Relaxed surfaces of SrTiO3 (Pm-3m)

Miller indices refer to the conventional cell with roughly a = 3.9 Å. A slab's termination, or an adsorbate's site, needn't be the most stable one. Unless it was free, the lattice is the bulk crystal's, which may come from another functional.

A (211) slab (21 O, 7 Sr and 7 Ti atoms), relaxed in r2SCAN:
35
Lattice="5.5251 0 0 0 6.7668 0 0 0 26.5647" pbc="T T F"
O 0.108 6.652 7.34
Sr 0.074 2.046 8.445
O 2.882 1.965 8.66
Ti 0.058 5.541 8.651
O 1.408 4.371 9.117
O 4.116 4.517 9.081
Ti 2.839 3.246 9.876
O 0.09 6.747 10.052
Sr 2.841 6.705 10.223
O 1.487 2.236 10.921
O 4.309 2.304 10.872
Ti 0.085 1.181 11.698
Sr 0.085 4.471 11.75
O 2.845 4.553 11.671
O 1.447 0.006 12.482
O 4.229 0.029 12.467
O 0.087 2.256 13.282
Sr 2.845 2.256 13.282
Ti 2.835 5.639 13.282
O 1.447 4.505 14.083
O 4.229 4.482 14.098
Sr 0.085 0.04 14.815
Ti 0.085 3.33 14.866
O 2.845 6.725 14.894
O 1.487 2.275 15.643
O 4.309 2.207 15.693
Sr 2.841 4.573 16.341
O 0.09 4.531 16.513
Ti 2.839 1.265 16.689
O 1.408 0.141 17.448
O 4.116 6.761 17.484
O 2.882 2.546 17.905
Ti 0.058 5.737 17.914
Sr 0.074 2.466 18.12
O 0.108 4.626 19.224

A (110) slab (18 O, 6 Sr and 6 Ti atoms), relaxed in r2SCAN:
30
Lattice="3.9068 0 0 0 5.5251 0 0 0 31.9753" pbc="T T F"
O 1.953 1.623 8.036
Sr 0 2.799 9.045
O 0 5.347 8.97
Ti 1.953 0.232 9.089
O 1.953 3.902 10.266
O 1.953 1.148 10.649
O 0 2.706 11.819
Ti 1.953 2.857 11.796
Sr 0 0.037 11.888
O 1.953 4.213 13.082
O 1.953 1.448 13.347
Ti 1.953 0.084 14.621
Sr 0 2.811 14.577
O 0 5.472 14.603
O 1.953 3.991 15.875
O 1.953 1.229 16.1
Sr 0 0.048 17.398
O 0 2.709 17.373
Ti 1.953 2.847 17.355
O 1.953 4.211 18.629
O 1.953 1.451 18.893
Sr 0 2.799 20.087
Ti 1.953 0.095 20.179
O 0 5.468 20.156
O 1.953 3.91 21.327
O 1.953 1.139 21.709
Sr 0 0.036 22.931
Ti 1.953 2.994 22.886
O 0 2.584 23.006
O 1.953 4.386 23.939

A (210) slab (36 O, 12 Sr and 12 Ti atoms), relaxed in r2SCAN:
60
Lattice="7.8137 0 0 0 8.736 0 0 0 25.8832" pbc="T T F"
O 6.69 1.922 7.209
O 1.173 3.692 7.82
Sr 7.679 8.552 7.753
O 3.96 2.898 8.32
Ti 5.738 2.368 8.571
O 1.899 6.914 8.563
Ti 2.159 2.617 8.688
O 6.052 6.866 8.668
O 1.637 0.861 9.138
Sr 0.167 5.236 9.443
Sr 4.053 5.349 9.403
O 5.958 0.871 9.603
O 6.185 3.619 9.877
Ti 2.034 7.828 10.051
Ti 5.922 7.738 10.245
O 3.933 7.908 10.347
O 2.011 3.314 10.376
O 0.062 7.823 10.414
O 2.085 6.079 11.114
Sr 0.065 1.679 11.242
O 5.831 6.101 11.249
Sr 4.016 1.657 11.345
O 4.008 4.25 11.915
O 0.09 4.372 12.023
O 2.01 0.156 12.082
Ti 2.076 4.447 12.073
Ti 5.957 4.373 12.116
O 5.974 8.673 12.181
O 5.958 2.559 12.742
Sr 0.09 6.983 12.922
Sr 3.996 6.994 12.961
O 2.051 2.683 13.142
O 2.067 5.304 13.702
Ti 5.983 0.794 13.81
Ti 2.05 0.868 13.767
O 5.917 5.086 13.801
O 3.997 0.869 13.86
O 0.101 0.992 13.968
Sr 0.109 3.585 14.538
Sr 3.972 3.562 14.642
O 1.924 7.876 14.634
O 5.992 7.899 14.769
O 5.918 1.928 15.507
O 0.026 6.069 15.536
O 3.969 6.155 15.469
Ti 2.015 6.239 15.639
Ti 5.94 6.15 15.832
O 2.279 1.623 16.007
O 2.051 4.37 16.28
Sr 4.074 0.005 16.44
Sr 0.146 8.628 16.48
O 5.544 4.38 16.745
Ti 6.066 2.625 17.195
O 2.145 7.111 17.216
Ti 1.831 2.874 17.313
O 5.806 7.063 17.32
O 0.053 2.343 17.563
O 5.08 1.549 18.063
Sr 3.773 5.425 18.13
O 2.783 3.32 18.674
